Relaxed crystal structures

P4ON6 (Pnnm), relaxed in HSE06:
{"group": "Pnnm", "cell": {"a": 6.122, "b": 6.854, "c": 6.826}, "sites": [["P", "4e", 0, 0, 0.1857], ["P", "4g", 0.2052, 0.3606, 0], ["O", "2c", 0, 0.5, 0], ["N", "4g", 0.1011, 0.1374, 0], ["N", "8h", 0.1757, 0.881, 0.2991]]}

Ba4OF6 (P42/nmc), relaxed in HSE06:
{"group": "P4_2/nmc", "origin": 2, "cell": {"a": 8.706, "c": 6.263}, "sites": [["Ba", "8g", 0.25, 0.0034, 0.0454], ["O", "2a", 0.75, 0.25, 0.75], ["F", "4d", 0.25, 0.25, 0.2864], ["F", "8f", 0.5285, 0.4715, 0.25]]}

Ba4OF6 (P63mc), relaxed in HSE06:
{"group": "P6_3mc", "cell": {"a": 8.825, "c": 6.678}, "sites": [["Ba", "2b", "1/3", "2/3", 0.475], ["Ba", "6c", 0.1841, 0.8159, 0.9917], ["O", "2b", "1/3", "2/3", 0.1086], ["F", "6c", 0.1482, 0.8518, 0.3905], ["F", "6c", 0.4635, 0.5365, 0.7351]]}

Ca4H6O (P42/nmc), relaxed in HSE06:
{"group": "P4_2/nmc", "origin": 2, "cell": {"a": 7.602, "c": 5.474}, "sites": [["Ca", "8g", 0.25, 0.0046, 0.0497], ["O", "2a", 0.75, 0.25, 0.75], ["H", "4d", 0.25, 0.25, 0.3039], ["H", "8f", 0.534, 0.466, 0.25]]}

Ca4H6O (P63mc), relaxed in HSE06:
{"group": "P6_3mc", "cell": {"a": 7.818, "c": 5.883}, "sites": [["Ca", "2b", "1/3", "2/3", 0.475], ["Ca", "6c", 0.1846, 0.8154, 0.9937], ["O", "2b", "1/3", "2/3", 0.1119], ["H", "6c", 0.1429, 0.8571, 0.3946], ["H", "6c", 0.4642, 0.5358, 0.7269]]}

Cs6OCl4 (R-3c), relaxed in HSE06:
{"group": "R-3c", "cell": {"a": 13.467, "c": 16.846}, "sites": [["Cs", "36f", 0.033, 0.1863, 0.4016], ["O", "6b", 0, 0, 0], ["Cl", "6a", 0, 0, 0.25], ["Cl", "18e", 0.3835, 0, 0.25]]}

Ca4OCl6 (P63mc), relaxed in HSE06:
{"group": "P6_3mc", "cell": {"a": 9.09, "c": 6.881}, "sites": [["Ca", "2b", "1/3", "2/3", 0], ["Ca", "6c", 0.1991, 0.8009, 0.4258], ["O", "2b", "1/3", "2/3", 0.3196], ["Cl", "6c", 0.138, 0.862, 0.0431], ["Cl", "6c", 0.4627, 0.5373, 0.7165]]}

Ba4OCl6 (P63mc), relaxed in HSE06:
{"group": "P6_3mc", "cell": {"a": 10.01, "c": 7.656}, "sites": [["Ba", "2b", "1/3", "2/3", 0], ["Ba", "6c", 0.1962, 0.8038, 0.4304], ["O", "2b", "1/3", "2/3", 0.328], ["Cl", "6c", 0.1451, 0.8549, 0.0371], ["Cl", "6c", 0.4685, 0.5315, 0.7164]]}
